Relaxed structures: Im-3m Mo(110) on F-43m ZnS(110)

6 cells of Mo(110) on 2 of ZnS(110), with [1-1-1] along [001]; the film is strained by −1.5% and −1.5% in the plane and +1.1% along its normal. The learned potential PET-MAD placed the film on the substrate, for up to three pairs of terminations. DFT then relaxed up to 6 Å on each side of the interface, with the rest of the substrate held and the rest of the film rigid, and the same atoms of each slab alone.

The interface (Mo36S20Zn20), relaxed in r2SCAN+rVV10:
76
Lattice="0 5.3705 0 -7.595 0 0 0 0 44.8" pbc="T T F"
S -3.799 4.121 7.159
S -0.002 4.121 7.159
Zn -5.699 3.067 7.724
Zn -1.902 3.067 7.724
Zn -7.593 5.366 9.099
Zn -3.796 5.366 9.099
S -5.695 1.343 9.201
S -1.898 1.343 9.201
Zn -5.695 2.696 11.107
Zn -1.898 2.696 11.107
S -7.594 4.047 11.058
S -3.796 4.047 11.058
Zn -3.798 0 12.978
Zn 0 0 12.978
S -5.696 1.343 12.978
S -1.899 1.343 12.978
Zn -5.696 2.685 14.876
Zn -1.899 2.685 14.876
S -3.798 4.028 14.876
S 0 4.028 14.876
Zn -3.798 0 16.775
Zn 0 0 16.775
S -5.696 1.343 16.775
S -1.899 1.343 16.775
Zn -5.696 2.685 18.674
Zn -1.899 2.685 18.674
S -3.798 4.028 18.674
S 0 4.028 18.674
S -5.709 1.298 20.546
Zn -3.762 0.034 20.553
S -1.878 1.371 20.605
Zn -0.029 5.361 20.568
Zn -5.774 2.711 22.338
S -3.797 3.933 22.337
S -0.028 4.109 22.508
Zn -1.871 2.633 22.59
Zn -3.989 4.481 24.514
Zn -6.678 4.92 24.489
S -2.016 1.45 24.618
S -6.057 1.963 24.586
Mo -0.248 1.686 26.324
Mo -5.269 0.713 26.538
Mo -2.812 2.723 26.532
Mo -5.364 3.423 26.476
Mo -2.709 5.356 26.551
Mo -0.31 4.338 26.709
Mo -4.054 1.707 28.738
Mo -6.594 5.297 28.728
Mo -1.527 0.807 28.796
Mo -6.564 2.575 28.773
Mo -1.516 3.444 28.766
Mo -4.051 4.386 28.788
Mo -5.316 0.798 31.021
Mo -0.25 1.685 31.014
Mo -2.789 2.588 31.024
Mo -5.323 3.49 30.999
Mo -0.255 4.373 31.028
Mo -2.786 5.268 31.004
Mo -1.52 0.796 33.267
Mo -4.052 1.692 33.267
Mo -6.584 2.587 33.267
Mo -1.52 3.482 33.267
Mo -4.052 4.377 33.267
Mo -6.584 5.272 33.267
Mo -5.317 0.797 35.513
Mo -0.253 1.692 35.513
Mo -2.785 2.588 35.513
Mo -5.317 3.483 35.513
Mo -0.253 4.378 35.513
Mo -2.785 5.273 35.513
Mo -1.52 0.795 37.681
Mo -4.052 1.691 37.681
Mo -6.584 2.586 37.681
Mo -1.52 3.481 37.681
Mo -4.052 4.376 37.681
Mo -6.584 5.271 37.681

The strained slab of Im-3m Mo(110) alone (Mo36), relaxed in r2SCAN+rVV10:
36
Lattice="0 5.3705 0 -7.595 0 0 0 0 25.6" pbc="T T F"
Mo -5.318 0.766 7.239
Mo -0.254 1.661 7.238
Mo -2.786 2.556 7.239
Mo -5.318 3.452 7.239
Mo -0.255 4.347 7.239
Mo -2.786 5.242 7.238
Mo -1.52 0.766 9.405
Mo -4.052 1.661 9.405
Mo -6.583 2.557 9.405
Mo -1.52 3.452 9.406
Mo -4.051 4.347 9.406
Mo -6.584 5.242 9.406
Mo -5.315 0.768 11.663
Mo -0.252 1.663 11.663
Mo -2.783 2.558 11.664
Mo -5.315 3.453 11.664
Mo -0.252 4.348 11.664
Mo -2.783 5.243 11.664
Mo -1.518 0.767 13.919
Mo -4.05 1.662 13.919
Mo -6.582 2.557 13.919
Mo -1.518 3.452 13.919
Mo -4.05 4.348 13.919
Mo -6.582 5.243 13.919
Mo -5.315 0.768 16.165
Mo -0.251 1.663 16.165
Mo -2.783 2.558 16.165
Mo -5.315 3.454 16.165
Mo -0.251 4.349 16.165
Mo -2.783 5.244 16.165
Mo -1.518 0.766 18.332
Mo -4.05 1.661 18.332
Mo -6.582 2.557 18.332
Mo -1.518 3.452 18.332
Mo -4.05 4.347 18.332
Mo -6.582 5.242 18.332
